Relaxed structures: C2/m Pt3Si(11-1) on Fm-3m Cu(111)

4 cells of Pt3Si(11-1) on 19 of Cu(111), with [112] along [2-53]; the film is strained by +0.4% and −2.3% in the plane and +1.4% along its normal. The learned potential PET-MAD placed the film on the substrate, for up to three pairs of terminations. DFT then relaxed up to 6 Å on each side of the interface, with the rest of the substrate held and the rest of the film rigid, and the same atoms of each slab alone.

The interface (114 Cu, 72 Pt and 24 Si atoms), relaxed in r2SCAN+rVV10:
210
Lattice="-1.262 -10.929 0 8.8338 -6.5574 0 0 0 38.4" pbc="T T F"
Cu 5.048 -14.577 7.295
Cu 7.572 -14.577 7.295
Cu 1.262 -12.391 7.295
Cu 3.787 -12.391 7.295
Cu 6.31 -12.391 7.295
Cu 0.001 -10.205 7.295
Cu 2.525 -10.205 7.295
Cu 5.048 -10.205 7.295
Cu 7.572 -10.205 7.295
Cu 1.263 -8.019 7.295
Cu 3.787 -8.019 7.295
Cu 6.31 -8.019 7.295
Cu 0.001 -5.834 7.295
Cu 2.525 -5.834 7.295
Cu 5.048 -5.834 7.295
Cu 7.572 -5.834 7.295
Cu 1.263 -3.648 7.295
Cu 3.787 -3.648 7.295
Cu 0.001 -1.462 7.295
Cu 7.572 -16.034 9.322
Cu 3.786 -13.849 9.322
Cu 6.31 -13.849 9.322
Cu 0 -11.663 9.322
Cu 2.524 -11.663 9.322
Cu 5.048 -11.663 9.322
Cu 7.572 -11.663 9.322
Cu 1.262 -9.477 9.322
Cu 3.786 -9.477 9.322
Cu 6.31 -9.477 9.322
Cu 0 -7.291 9.322
Cu 2.524 -7.291 9.322
Cu 5.048 -7.291 9.322
Cu 7.572 -7.291 9.322
Cu 1.262 -5.106 9.322
Cu 3.786 -5.106 9.322
Cu 6.31 -5.106 9.322
Cu 0 -2.92 9.322
Cu 2.524 -2.92 9.322
Cu 6.315 -15.298 11.355
Cu 2.529 -13.113 11.355
Cu 5.053 -13.113 11.355
Cu 7.577 -13.113 11.355
Cu -1.257 -10.927 11.355
Cu 1.267 -10.927 11.355
Cu 3.791 -10.927 11.355
Cu 6.315 -10.927 11.355
Cu 0.005 -8.741 11.355
Cu 2.529 -8.741 11.355
Cu 5.053 -8.741 11.355
Cu 7.577 -8.741 11.355
Cu 1.267 -6.555 11.355
Cu 3.791 -6.555 11.355
Cu 6.315 -6.555 11.355
Cu 0.005 -4.369 11.355
Cu 2.529 -4.369 11.355
Cu 5.053 -4.369 11.355
Cu 1.267 -2.184 11.355
Cu 5.058 -14.575 13.385
Cu 7.589 -14.583 13.412
Cu 1.27 -12.382 13.419
Cu 3.799 -12.374 13.409
Cu 6.316 -12.379 13.389
Cu 0.022 -10.2 13.426
Cu 2.534 -10.194 13.418
Cu 5.07 -10.191 13.411
Cu 7.588 -10.211 13.407
Cu 1.269 -8.024 13.416
Cu 3.802 -8.019 13.389
Cu 6.349 -8.025 13.402
Cu 0.007 -5.842 13.406
Cu 2.529 -5.834 13.384
Cu 5.06 -5.84 13.378
Cu 7.595 -5.832 13.415
Cu 1.273 -3.647 13.39
Cu 3.797 -3.628 13.379
Cu 0.024 -1.445 13.418
Cu 3.803 -13.838 15.428
Cu 6.309 -13.822 15.405
Cu 2.523 -7.292 15.416
Cu 5.099 -7.328 15.402
Cu 1.259 -5.113 15.43
Cu 3.785 -5.074 15.381
Cu 6.282 -5.12 15.406
Cu -0.007 -2.903 15.422
Cu 2.516 -2.937 15.432
Cu 7.598 -16.046 15.485
Cu 2.513 -11.654 15.464
Cu 7.552 -11.69 15.453
Cu 0.01 -11.638 15.515
Cu 5.051 -11.641 15.46
Cu 1.272 -9.476 15.523
Cu 3.802 -9.471 15.453
Cu 6.339 -9.49 15.489
Cu -0.005 -7.305 15.493
Cu 7.596 -7.272 15.498
Cu 6.233 -15.268 17.323
Cu 3.887 -6.535 17.286
Cu 2.491 -13.184 17.425
Cu -0.026 -4.365 17.396
Cu 1.263 -2.227 17.444
Cu 5.065 -13.083 17.504
Cu 3.736 -10.941 17.491
Cu 5.062 -8.779 17.544
Cu 2.576 -8.671 17.489
Cu 7.575 -8.674 17.546
Cu 1.267 -6.55 17.503
Cu 6.303 -6.524 17.531
Cu 2.513 -4.436 17.511
Cu 5.027 -4.331 17.469
Cu 7.589 -13.17 17.576
Cu 6.302 -10.955 17.576
Cu 0.015 -8.763 17.637
Cu 1.282 -10.931 17.652
Cu 8.828 -6.558 17.684
Pt 3.017 -6.732 19.54
Si 0.856 -4.896 19.534
Pt 7.005 -15.553 19.611
Pt 7.742 -10.155 19.599
Si 4.313 -13.716 19.661
Pt 2.632 -12.101 19.654
Si 0.025 -10.349 19.708
Pt 6.436 -12.584 19.826
Pt 4.775 -10.335 19.754
Si 5.01 -7.932 19.819
Pt 0.216 -7.193 19.842
Pt 5.341 -5.156 19.848
Pt 2.099 -9.289 19.891
Pt 7.245 -7.172 19.875
Pt 0.961 -1.754 19.899
Pt 2.903 -3.74 19.952
Pt 5.476 -14.523 21.677
Pt 6.177 -9.044 21.695
Pt 1.662 -5.734 21.706
Pt 1.07 -11.201 21.759
Si 7.661 -13.556 21.913
Si 3.305 -10.329 21.859
Si 8.362 -8.151 21.956
Pt 3.529 -7.895 22.043
Si 3.892 -4.849 21.976
Pt 7.304 -16.636 22.125
Pt 2.93 -13.314 22.134
Pt 7.943 -11.154 22.134
Pt 5.213 -11.731 22.279
Pt 0.773 -8.45 22.334
Pt 5.819 -6.304 22.351
Pt 1.453 -3.02 22.368
Pt 4.404 -9.636 23.981
Pt 0.006 -6.35 24.019
Pt 5.064 -4.161 24.017
Pt 0.633 -0.885 24.025
Si 5.955 -16.125 24.081
Pt 6.226 -13.701 24.146
Si 1.537 -12.824 24.096
Si 6.566 -10.667 24.076
Si 2.167 -7.396 24.067
Pt 1.799 -10.408 24.197
Pt 6.846 -8.251 24.18
Pt 2.446 -4.977 24.171
Pt 3.873 -12.36 24.732
Pt -0.544 -9.081 24.732
Pt 4.504 -6.895 24.732
Pt 0.088 -3.617 24.732
Pt 7.019 -11.886 26.052
Pt 2.602 -8.607 26.052
Pt 7.65 -6.421 26.052
Pt 3.233 -3.143 26.052
Pt 4.684 -10.492 26.56
Pt 0.267 -7.213 26.56
Pt 5.315 -5.028 26.56
Pt 0.898 -1.749 26.56
Si 4.314 -13.556 26.723
Si -0.103 -10.277 26.723
Si 4.945 -8.091 26.723
Si 0.528 -4.813 26.723
Pt 6.493 -14.592 26.757
Pt 2.076 -11.313 26.757
Pt 7.124 -9.127 26.757
Pt 2.707 -5.848 26.757
Pt 5.672 -12.463 28.413
Pt 1.255 -9.184 28.413
Pt 6.303 -6.998 28.413
Pt 1.886 -3.72 28.413
Pt 7.34 -16.357 28.642
Pt 2.923 -13.078 28.642
Pt 7.971 -10.893 28.642
Pt 3.554 -7.614 28.642
Si 7.523 -13.941 28.944
Si 3.106 -10.662 28.944
Si 8.154 -8.476 28.944
Si 3.737 -5.197 28.944
Pt 4.689 -15.233 29.058
Pt 0.272 -11.955 29.058
Pt 5.32 -9.769 29.058
Pt 0.903 -6.49 29.058
Pt 6.096 -13.783 30.923
Pt 4.232 -11.701 30.863
Pt 1.679 -10.504 30.923
Pt -0.185 -8.422 30.863
Pt 6.727 -8.319 30.923
Pt 4.863 -6.236 30.863
Pt 2.31 -5.04 30.923
Pt 0.446 -2.958 30.863
Pt 8.2 -12.036 31.14
Si 6.358 -10.675 31.105
Pt 3.783 -8.757 31.14
Si 1.941 -7.396 31.105
Pt 8.831 -6.572 31.14
Si 6.989 -5.211 31.105
Pt 4.414 -3.293 31.14
Si 2.572 -1.932 31.105

The strained slab of C2/m Pt3Si(11-1) alone (72 Pt and 24 Si atoms), relaxed in r2SCAN+rVV10:
96
Lattice="-1.262 -10.929 0 8.8338 -6.5574 0 0 0 25.6" pbc="T T F"
Pt 7.157 -15.424 7.055
Si 4.577 -13.527 7.074
Pt 2.741 -12.145 7.056
Si 0.159 -10.248 7.076
Pt 7.789 -9.959 7.056
Si 5.208 -8.062 7.074
Pt 3.371 -6.681 7.055
Si 0.791 -4.784 7.075
Pt 4.85 -10.407 7.233
Pt 0.432 -7.129 7.235
Pt 5.48 -4.943 7.234
Pt 1.064 -1.664 7.233
Pt 6.701 -12.514 7.306
Pt 2.283 -9.235 7.304
Pt 7.332 -7.05 7.304
Pt 2.915 -3.771 7.305
Pt 5.591 -14.456 9.146
Pt 1.175 -11.176 9.146
Pt 6.221 -8.99 9.146
Pt 1.805 -5.712 9.146
Si 7.813 -13.56 9.209
Si 3.398 -10.283 9.205
Si 8.445 -8.098 9.206
Si 4.028 -4.817 9.208
Pt 7.368 -16.578 9.537
Pt 2.951 -13.299 9.538
Pt 7.999 -11.112 9.539
Pt 3.582 -7.834 9.537
Pt 5.269 -11.749 9.752
Pt 0.851 -8.47 9.752
Pt 5.899 -6.284 9.752
Pt 1.483 -3.006 9.752
Pt 4.393 -9.64 11.398
Pt -0.022 -6.361 11.399
Pt 5.026 -4.175 11.399
Pt 0.608 -0.897 11.398
Si 5.964 -16.107 11.479
Si 1.546 -12.828 11.48
Si 6.593 -10.642 11.48
Si 2.178 -7.364 11.479
Pt 6.209 -13.71 11.632
Pt 1.79 -10.431 11.633
Pt 6.838 -8.245 11.633
Pt 2.423 -4.967 11.633
Pt 3.89 -12.345 12.143
Pt -0.527 -9.066 12.143
Pt 4.521 -6.88 12.143
Pt 0.104 -3.602 12.143
Pt 7.035 -11.871 13.464
Pt 2.618 -8.592 13.464
Pt 7.666 -6.406 13.464
Pt 3.249 -3.128 13.464
Pt 4.7 -10.477 13.972
Pt 0.283 -7.199 13.972
Pt 5.331 -5.013 13.972
Pt 0.914 -1.734 13.972
Si 4.331 -13.541 14.135
Si -0.086 -10.262 14.135
Si 4.962 -8.076 14.135
Si 0.545 -4.798 14.135
Pt 6.509 -14.576 14.168
Pt 2.092 -11.298 14.168
Pt 7.14 -9.112 14.168
Pt 2.723 -5.833 14.168
Pt 5.689 -12.448 15.825
Pt 1.272 -9.169 15.825
Pt 6.32 -6.983 15.825
Pt 1.903 -3.705 15.825
Pt 7.357 -16.342 16.053
Pt 2.94 -13.063 16.053
Pt 7.988 -10.877 16.053
Pt 3.571 -7.599 16.053
Si 7.54 -13.926 16.356
Si 3.123 -10.647 16.356
Si 8.171 -8.461 16.356
Si 3.754 -5.182 16.356
Pt 4.706 -15.219 16.469
Pt 0.289 -11.94 16.469
Pt 5.337 -9.754 16.469
Pt 0.92 -6.475 16.469
Pt 6.113 -13.768 18.334
Pt 4.248 -11.686 18.274
Pt 1.696 -10.489 18.334
Pt -0.168 -8.407 18.274
Pt 6.744 -8.304 18.334
Pt 4.879 -6.221 18.274
Pt 2.327 -5.025 18.334
Pt 0.463 -2.943 18.274
Si 5.744 -16.125 18.516
Si 1.327 -12.846 18.516
Si 6.375 -10.66 18.516
Si 1.958 -7.381 18.516
Pt 3.169 -14.207 18.552
Pt -1.248 -10.928 18.552
Pt 3.8 -8.742 18.552
Pt -0.617 -5.464 18.552

The interface (114 Cu, 72 Pt and 24 Si atoms), relaxed in r2SCAN+rVV10:
210
Lattice="-1.262 -10.929 0 8.8338 -6.5574 0 0 0 38.4" pbc="T T F"
Cu 5.048 -14.577 7.25
Cu 7.572 -14.577 7.25
Cu 1.262 -12.391 7.25
Cu 3.787 -12.391 7.25
Cu 6.31 -12.391 7.25
Cu 0.001 -10.205 7.25
Cu 2.525 -10.205 7.25
Cu 5.048 -10.205 7.25
Cu 7.572 -10.205 7.25
Cu 1.263 -8.019 7.25
Cu 3.787 -8.019 7.25
Cu 6.31 -8.019 7.25
Cu 0.001 -5.834 7.25
Cu 2.525 -5.834 7.25
Cu 5.048 -5.834 7.25
Cu 7.572 -5.834 7.25
Cu 1.263 -3.648 7.25
Cu 3.787 -3.648 7.25
Cu 0.001 -1.462 7.25
Cu 7.572 -16.034 9.277
Cu 3.786 -13.849 9.277
Cu 6.31 -13.849 9.277
Cu 0 -11.663 9.277
Cu 2.524 -11.663 9.277
Cu 5.048 -11.663 9.277
Cu 7.572 -11.663 9.277
Cu 1.262 -9.477 9.277
Cu 3.786 -9.477 9.277
Cu 6.31 -9.477 9.277
Cu 0 -7.291 9.277
Cu 2.524 -7.291 9.277
Cu 5.048 -7.291 9.277
Cu 7.572 -7.291 9.277
Cu 1.262 -5.106 9.277
Cu 3.786 -5.106 9.277
Cu 6.31 -5.106 9.277
Cu 0 -2.92 9.277
Cu 2.524 -2.92 9.277
Cu 6.315 -15.298 11.31
Cu 2.529 -13.113 11.31
Cu 5.053 -13.113 11.31
Cu 7.577 -13.113 11.31
Cu -1.257 -10.927 11.31
Cu 1.267 -10.927 11.31
Cu 3.791 -10.927 11.31
Cu 6.315 -10.927 11.31
Cu 0.005 -8.741 11.31
Cu 2.529 -8.741 11.31
Cu 5.053 -8.741 11.31
Cu 7.577 -8.741 11.31
Cu 1.267 -6.555 11.31
Cu 3.791 -6.555 11.31
Cu 6.315 -6.555 11.31
Cu 0.005 -4.369 11.31
Cu 2.529 -4.369 11.31
Cu 5.053 -4.369 11.31
Cu 1.267 -2.184 11.31
Cu 5.07 -14.566 13.349
Cu 3.81 -8.027 13.337
Cu 2.511 -5.844 13.333
Cu 5.064 -5.837 13.333
Cu 7.599 -5.834 13.339
Cu 3.802 -3.646 13.334
Cu 7.578 -14.577 13.36
Cu 1.287 -12.391 13.374
Cu 3.804 -12.366 13.352
Cu 6.332 -12.381 13.385
Cu 0.021 -10.212 13.379
Cu 2.532 -10.195 13.384
Cu 5.065 -10.2 13.372
Cu 7.587 -10.216 13.371
Cu 1.261 -8.029 13.363
Cu 6.334 -8.028 13.354
Cu 0.001 -5.83 13.382
Cu 1.282 -3.646 13.355
Cu 0.024 -1.465 13.365
Cu 3.779 -13.81 15.342
Cu 2.558 -7.346 15.348
Cu 3.737 -5.148 15.319
Cu 6.325 -5.118 15.345
Cu 7.583 -16.032 15.416
Cu 6.31 -13.837 15.425
Cu 0.018 -11.689 15.431
Cu 2.522 -11.658 15.439
Cu 5.065 -11.66 15.432
Cu 3.79 -9.479 15.43
Cu 6.323 -9.502 15.414
Cu -0.031 -7.306 15.408
Cu 5.079 -7.288 15.378
Cu 7.578 -7.282 15.39
Cu 1.247 -5.081 15.408
Cu 0.006 -2.952 15.4
Cu 2.555 -2.953 15.42
Cu 7.58 -11.668 15.519
Cu 1.254 -9.477 15.477
Cu 1.359 -6.602 17.249
Cu 4.939 -4.38 17.191
Cu 6.251 -15.326 17.41
Cu 4.984 -13.173 17.445
Cu -1.26 -10.914 17.421
Cu 3.784 -10.945 17.444
Cu 5.089 -8.681 17.397
Cu 7.591 -8.719 17.375
Cu 3.821 -6.602 17.397
Cu 1.261 -2.308 17.42
Cu 2.495 -13.115 17.511
Cu 1.228 -10.928 17.533
Cu 6.312 -6.5 17.502
Cu 2.529 -4.428 17.524
Cu 7.506 -13.143 17.588
Cu 6.301 -10.947 17.602
Cu 2.513 -8.783 17.575
Cu -0.029 -8.688 17.561
Cu -0.01 -4.424 17.685
Pt 4.916 -9.921 19.546
Pt 0.508 -6.533 19.506
Pt 5.706 -4.389 19.473
Pt 1.063 -0.992 19.521
Pt 2.669 -11.612 19.701
Si 7.958 -6.228 19.703
Pt 7.178 -14.797 19.761
Si 7.505 -11.685 19.826
Pt 7.683 -9.314 19.806
Pt 3.271 -5.927 19.769
Si 3.731 -3.084 19.828
Pt 5.357 -12.69 19.912
Pt 1.011 -9.389 19.851
Si 3.183 -8.334 19.865
Pt 5.796 -7.265 19.908
Pt 1.461 -3.855 19.878
Si 4.116 -11.297 21.651
Si -0.259 -8.041 21.702
Si 4.776 -5.762 21.678
Si 0.329 -2.441 21.695
Pt 5.837 -16.185 21.774
Pt 6.419 -10.72 21.823
Pt 2.006 -7.415 21.79
Pt 2.632 -1.964 21.764
Pt 3.83 -14.212 21.904
Pt 4.449 -8.752 21.949
Pt 0.032 -5.466 21.936
Pt -0.554 -10.873 21.955
Pt 6.467 -13.476 22.414
Pt 2.059 -10.188 22.396
Pt 7.065 -7.974 22.411
Pt 2.651 -4.703 22.405
Pt 4.076 -6.759 23.744
Pt -0.35 -3.485 23.749
Pt 3.435 -12.245 23.751
Pt -0.975 -8.953 23.796
Si 5.718 -14.473 24.402
Pt 6.013 -11.474 24.379
Si 1.301 -11.195 24.402
Si 6.349 -9.009 24.402
Pt 1.611 -8.186 24.366
Pt 6.651 -5.996 24.365
Si 1.932 -5.73 24.402
Pt 2.234 -2.723 24.362
Pt 4.013 -9.563 24.499
Pt -0.404 -6.285 24.499
Pt 4.644 -4.099 24.499
Pt 0.227 -0.82 24.499
Pt 4.771 -13.15 26.192
Pt 0.354 -9.871 26.192
Pt 5.402 -7.686 26.192
Pt 0.985 -4.407 26.192
Si 7.483 -11.521 26.289
Si 3.066 -8.242 26.289
Si 8.114 -6.056 26.289
Si 3.697 -2.777 26.289
Pt 7.143 -14.566 26.354
Pt 2.726 -11.288 26.354
Pt 7.774 -9.102 26.354
Pt 3.357 -5.823 26.354
Pt 5.292 -10.491 26.98
Pt 0.875 -7.213 26.98
Pt 5.923 -5.027 26.98
Pt 1.506 -1.748 26.98
Pt 6.75 -12.542 28.249
Pt 2.333 -9.264 28.249
Pt 7.381 -7.078 28.249
Pt 2.964 -3.799 28.249
Pt 4.313 -13.93 28.761
Pt -0.104 -10.652 28.761
Pt 4.944 -8.466 28.761
Pt 0.527 -5.187 28.761
Pt 6.723 -15.29 28.915
Pt 2.306 -12.011 28.915
Pt 7.354 -9.825 28.915
Pt 2.937 -6.546 28.915
Si 4.634 -11.476 29.075
Si 0.217 -8.197 29.075
Si 5.265 -6.011 29.075
Si 0.848 -2.733 29.075
Pt 7.914 -13.331 30.741
Pt 3.497 -10.052 30.741
Pt 8.544 -7.866 30.741
Pt 4.128 -4.587 30.741
Si 5.705 -14.29 30.921
Pt 6.085 -11.225 30.943
Si 1.288 -11.012 30.921
Si 6.335 -8.826 30.921
Pt 1.668 -7.946 30.943
Pt 6.716 -5.76 30.943
Si 1.919 -5.547 30.921
Pt 2.299 -2.482 30.943
Pt 3.854 -12.881 31.176
Pt -0.563 -9.602 31.176
Pt 4.485 -7.416 31.176
Pt 0.068 -4.138 31.176

The strained slab of C2/m Pt3Si(11-1) alone (72 Pt and 24 Si atoms), relaxed in r2SCAN+rVV10:
96
Lattice="-1.262 -10.929 0 8.8338 -6.5574 0 0 0 25.6" pbc="T T F"
Pt 4.874 -9.878 6.986
Pt 0.457 -6.599 6.986
Pt 5.505 -4.414 6.986
Pt 1.088 -1.135 6.986
Pt 7.07 -14.8 7.218
Si 7.462 -11.718 7.228
Pt 2.653 -11.522 7.218
Pt 7.701 -9.336 7.218
Si 3.045 -8.439 7.228
Si 8.093 -6.253 7.228
Pt 3.284 -6.057 7.218
Si 3.676 -2.975 7.228
Pt 5.264 -12.678 7.414
Pt 0.847 -9.399 7.414
Pt 5.895 -7.214 7.414
Pt 1.479 -3.935 7.414
Si 4.111 -11.254 9.079
Si -0.306 -7.975 9.079
Si 4.742 -5.789 9.079
Si 0.325 -2.511 9.079
Pt 6.425 -10.717 9.255
Pt 2.008 -7.438 9.255
Pt 7.056 -5.252 9.255
Pt 2.639 -1.974 9.255
Pt 3.823 -14.224 9.377
Pt -0.594 -10.946 9.377
Pt 4.454 -8.76 9.377
Pt 0.037 -5.481 9.377
Pt 6.437 -13.456 9.897
Pt 2.02 -10.178 9.897
Pt 7.068 -7.992 9.897
Pt 2.651 -4.713 9.897
Pt 3.446 -12.245 11.185
Pt -0.971 -8.966 11.185
Pt 4.077 -6.78 11.185
Pt -0.34 -3.501 11.185
Si 5.7 -14.496 11.848
Pt 6.007 -11.468 11.831
Si 1.284 -11.217 11.848
Si 6.331 -9.031 11.848
Pt 1.59 -8.189 11.831
Pt 6.638 -6.003 11.831
Si 1.915 -5.753 11.848
Pt 2.221 -2.725 11.831
Pt 3.996 -9.586 11.945
Pt -0.421 -6.307 11.945
Pt 4.627 -4.121 11.945
Pt 0.21 -0.843 11.945
Pt 4.753 -13.173 13.638
Pt 0.336 -9.894 13.638
Pt 5.384 -7.708 13.638
Pt 0.967 -4.429 13.638
Si 7.465 -11.543 13.736
Si 3.048 -8.264 13.736
Si 8.096 -6.079 13.736
Si 3.679 -2.8 13.736
Pt 7.125 -14.589 13.8
Pt 2.708 -11.31 13.8
Pt 7.756 -9.124 13.8
Pt 3.34 -5.846 13.8
Pt 5.274 -10.514 14.426
Pt 0.858 -7.235 14.426
Pt 5.905 -5.049 14.426
Pt 1.488 -1.771 14.426
Pt 6.733 -12.565 15.695
Pt 2.316 -9.286 15.695
Pt 7.363 -7.1 15.695
Pt 2.947 -3.822 15.695
Pt 4.295 -13.953 16.208
Pt -0.122 -10.674 16.208
Pt 4.926 -8.489 16.208
Pt 0.509 -5.21 16.208
Pt 6.705 -15.312 16.362
Pt 2.288 -12.033 16.362
Pt 7.336 -9.848 16.362
Pt 2.919 -6.569 16.362
Si 4.616 -11.498 16.522
Si 0.199 -8.219 16.522
Si 5.247 -6.034 16.522
Si 0.83 -2.755 16.522
Pt 7.896 -13.353 18.188
Pt 3.479 -10.074 18.188
Pt 8.527 -7.888 18.188
Pt 4.11 -4.61 18.188
Si 5.687 -14.313 18.367
Pt 6.067 -11.247 18.389
Si 1.27 -11.034 18.367
Si 6.318 -8.848 18.367
Pt 1.65 -7.969 18.389
Pt 6.698 -5.783 18.389
Si 1.901 -5.57 18.367
Pt 2.281 -2.504 18.389
Pt 3.837 -12.903 18.622
Pt -0.58 -9.625 18.622
Pt 4.467 -7.439 18.622
Pt 0.051 -4.16 18.622
